Relaxed surfaces of Ba3Lu4O9 (R3)

Miller indices refer to the conventional cell with roughly a = 6.0 Å, c = 24.7 Å. A slab's termination, or an adsorbate's site, needn't be the most stable one. Unless it was free, the lattice is the bulk crystal's, which may come from another functional.

A (2-1-19) slab (18 Ba, 24 Lu and 54 O atoms), relaxed in r2SCAN+rVV10 with the first 36 atoms held:
96
Lattice="10.3528 0 0 -1.7255 12.1876 0 0 0 28.44" pbc="T T F"
O 8.55 11.986 11.949
O 1.73 3.968 12.009
Ba 6.902 4.174 12.144
O 3.52 8.48 12.442
Ba 8.627 7.791 12.628
O 6.335 9.115 13.027
Lu 0 11.493 13.02
Lu 3.451 3.278 13.117
O 0.498 9.203 13.108
O 8.118 1.248 13.284
O -0.654 5.339 13.27
O 4.101 5.333 13.265
Lu 5.176 7.204 13.265
O 2.313 1.347 13.375
Lu 6.902 11.172 13.369
Ba 0 2.703 13.741
O 5.099 1.997 13.973
O 6.906 6.167 14.033
Ba 1.725 6.372 14.169
O 8.696 10.679 14.467
Ba 3.451 9.989 14.653
Lu 6.902 1.504 15.044
Lu 8.627 5.477 15.141
O 1.158 11.313 15.051
O 5.674 11.401 15.132
O 2.941 3.447 15.308
O 4.522 7.537 15.295
O 9.277 7.532 15.29
Lu 0 9.403 15.289
Lu 3.451 1.182 15.393
O 7.489 3.546 15.399
Ba 5.176 4.902 15.766
O -0.078 4.195 15.997
O 1.73 8.365 16.057
Ba 6.902 8.571 16.193
O 5.246 0.69 16.491
O 8.551 6.541 7.914
Ba 8.808 3.722 8.532
O 3.912 0.91 8.996
O 6.037 4.653 9.057
O 0.581 5.01 9.121
Lu -0.169 7.013 9.067
O 9.871 0.997 9.24
Lu 1.858 10.983 9.218
Lu 5.212 2.681 9.292
Lu 6.955 6.689 9.329
O 0.49 9.238 9.258
O 6.791 8.849 9.55
Ba 8.461 10.625 9.469
O 3.374 9.914 10.034
O 6.822 1.89 10.188
Ba 1.685 1.797 10.365
O 8.654 6.253 10.55
Ba 3.445 5.634 10.559
Lu 8.648 1.087 10.982
Lu 5.263 9.276 10.97
O 4.318 3.06 11.102
O 5.589 6.918 11.105
O 1.094 6.964 11.095
O 9.279 3.163 11.192
O 1.187 11.295 11.189
Lu 0.04 4.992 11.288
Lu 1.727 8.939 11.388
O 5.815 11.326 11.374
Ba 5.312 0.429 11.773
Ba 10.291 0.067 16.584
O 2.158 1.322 17.137
O 8.114 1.332 17.059
Lu 1.727 3.699 17.07
Lu 3.429 7.711 17.144
O 2.369 5.737 17.269
O 8.12 5.694 17.302
Lu 8.62 3.442 17.396
O 4.146 9.75 17.412
Lu 5.169 11.699 17.404
O -0.544 9.678 17.48
Ba 0.019 7.001 17.791
O 5.148 6.405 17.943
O 6.983 10.522 17.857
Ba 1.845 11.035 18.128
O 0.052 2.778 18.451
O 2.87 3.528 19.034
O 7.446 3.664 19.148
Lu 6.859 5.849 19.123
Lu 8.506 9.954 19.054
Lu 1.77 1.553 19.224
Lu 3.568 5.612 19.287
O 2.962 7.696 19.334
O 7.615 7.994 19.448
O -1.352 12.018 19.49
O 4.968 11.975 19.5
Ba 5.173 2.391 19.744
O 3.462 0.578 19.833
Ba 5.022 9.204 19.796
Ba 8.632 1.291 19.92
O 5.253 5.175 20.379

A (11-29) slab (18 Ba, 24 Lu and 54 O atoms), relaxed in r2SCAN+rVV10 with the first 34 atoms held:
96
Lattice="10.3528 0 0 -1.7255 12.1876 0 0 0 27.7279" pbc="T T F"
Ba 6.902 4.174 11.73
O 3.52 7.919 11.949
Ba 5.176 0.505 12.158
O 6.335 7.285 12.533
Lu 1.725 8.973 12.53
Lu 0 5.006 12.634
O 0.498 7.197 12.614
Lu 8.627 1.08 12.782
O 4.101 2.961 12.793
O 9.698 2.956 12.799
O 6.392 11.069 12.77
Lu 5.176 9.294 12.879
O 0.587 10.971 12.861
Ba 3.451 5.592 13.271
O 3.373 10.321 13.459
O 6.906 2.127 13.561
Ba 1.725 1.975 13.755
O 8.696 5.721 13.973
Ba 8.627 10.494 14.182
O 5.674 4.998 14.639
O 1.158 5.086 14.557
Lu 6.902 6.774 14.555
Lu 5.176 2.807 14.658
O 4.522 0.757 14.823
O 9.277 0.763 14.818
O 1.216 8.871 14.794
Lu 1.725 11.069 14.807
Lu 0 7.096 14.904
O 5.764 8.772 14.885
Ba 8.627 3.394 15.295
O 8.55 8.123 15.483
O 0.004 12.116 15.586
Ba 5.176 11.964 15.779
O 3.52 3.522 15.997
O 5.259 0.368 8.179
Ba 4.901 4.815 8.251
Ba 4.363 10.147 8.316
O 8.153 3.415 8.544
O -0.497 7.3 8.584
O 0.436 11.502 8.638
O 6.25 11.777 8.604
Lu 3.385 1.064 8.672
O 2.643 3.099 8.715
O 3.953 7.335 8.711
Lu 8.593 5.506 8.818
Lu -0.178 9.428 8.795
Lu 6.964 1.528 8.922
O 6.843 6.268 9.524
O 5.347 2.716 9.809
Ba 1.803 6.589 9.927
Ba 0.053 2.63 10.022
O 8.729 10.025 10.135
Lu 5.124 7.311 10.472
O 1.053 9.309 10.46
Lu 6.919 11.195 10.488
O 5.595 9.475 10.576
O 9.328 5.194 10.708
O 2.954 1.062 10.772
Lu 3.469 3.307 10.786
O 4.349 5.277 10.77
O 7.578 1.068 10.88
Lu -0.018 11.501 10.908
Ba 8.552 7.727 11.322
O -0.035 0.358 11.458
O 1.686 4.276 11.538
Ba 3.445 8.258 16.13
O 0.52 2.816 16.642
O 6.305 2.83 16.563
Lu 1.786 4.637 16.574
Lu -0.009 0.574 16.67
O 6.349 6.683 16.831
Lu 5.178 4.841 16.898
O 0.791 6.757 16.869
Lu 6.881 8.836 16.865
O 8.022 10.685 16.911
O 2.302 10.719 16.954
Ba 3.386 1.259 17.449
O 3.423 6.007 17.409
O 5.16 10.019 17.574
Ba -0.074 9.415 17.658
O 8.523 1.169 17.785
Lu 6.865 2.452 18.559
Lu 3.5 10.566 18.608
O 0.914 0.76 18.7
Lu 0.072 2.772 18.747
Ba 8.566 6.074 18.705
O 1.197 4.58 18.77
Lu 1.682 6.712 18.837
O 5.702 0.477 18.854
O 5.816 4.427 18.855
O 7.235 8.524 18.945
O 3.031 8.482 19.056
O 8.584 3.554 19.23
Ba 7.121 11.262 19.242
Ba 5.214 7.052 19.364
O -0.016 7.651 19.421

A (10-14) slab (9 Ba, 12 Lu and 27 O atoms), relaxed in r2SCAN+rVV10 with the first 16 atoms held:
48
Lattice="5.9772 0 0 0 10.7605 0 0 0 27.2" pbc="T T F"
Lu 2.989 8.99 11.871
O 3.37 0.419 12.2
O 4.597 3.998 12.211
Ba 0 0 12.64
O 1.743 4.401 12.694
Lu 2.989 2.446 12.844
O 4.608 8.437 13.187
O 1.612 8.707 13.51
Lu 0 3.917 13.864
O 1.244 1.934 14.012
Ba 2.989 6.382 14.052
O 4.352 2.357 14.518
O 5.614 5.934 14.527
Lu 0 8.14 14.831
O 5.734 10.228 15.329
Ba 2.989 10.261 15.307
Lu 0.01 5.889 8.004
O 5.937 7.886 8.06
O 2.156 10.447 8.334
Ba 2.981 7.907 8.679
Lu 0.201 9.914 8.968
O 1.505 5.375 9.207
O 5.243 1.051 9.275
O 4.569 5.334 9.279
Lu 3.282 0.62 9.862
O 4.29 9.36 10.145
Ba 0.1 3.147 10.203
O 2.624 2.614 10.539
O 1.202 9.314 10.685
Lu 3.023 4.829 10.758
O 2.946 6.867 11.358
Ba 5.975 7.041 11.44
Lu 5.971 1.563 15.894
O 0.382 3.732 16.231
O 1.574 7.498 16.269
O 4.649 7.755 16.582
Lu 5.973 5.828 16.785
Ba 2.968 3.462 16.988
O 1.703 0.823 17.051
O 4.703 1.186 17.711
Lu 2.959 7.139 17.869
Ba 0.049 9.49 17.927
O 4.318 5.373 17.984
O 1.433 5.609 18.331
Lu 2.948 0.602 18.677
O 2.795 9.177 18.707
Ba 0.159 3.589 19.297
O 2.28 2.374 19.472
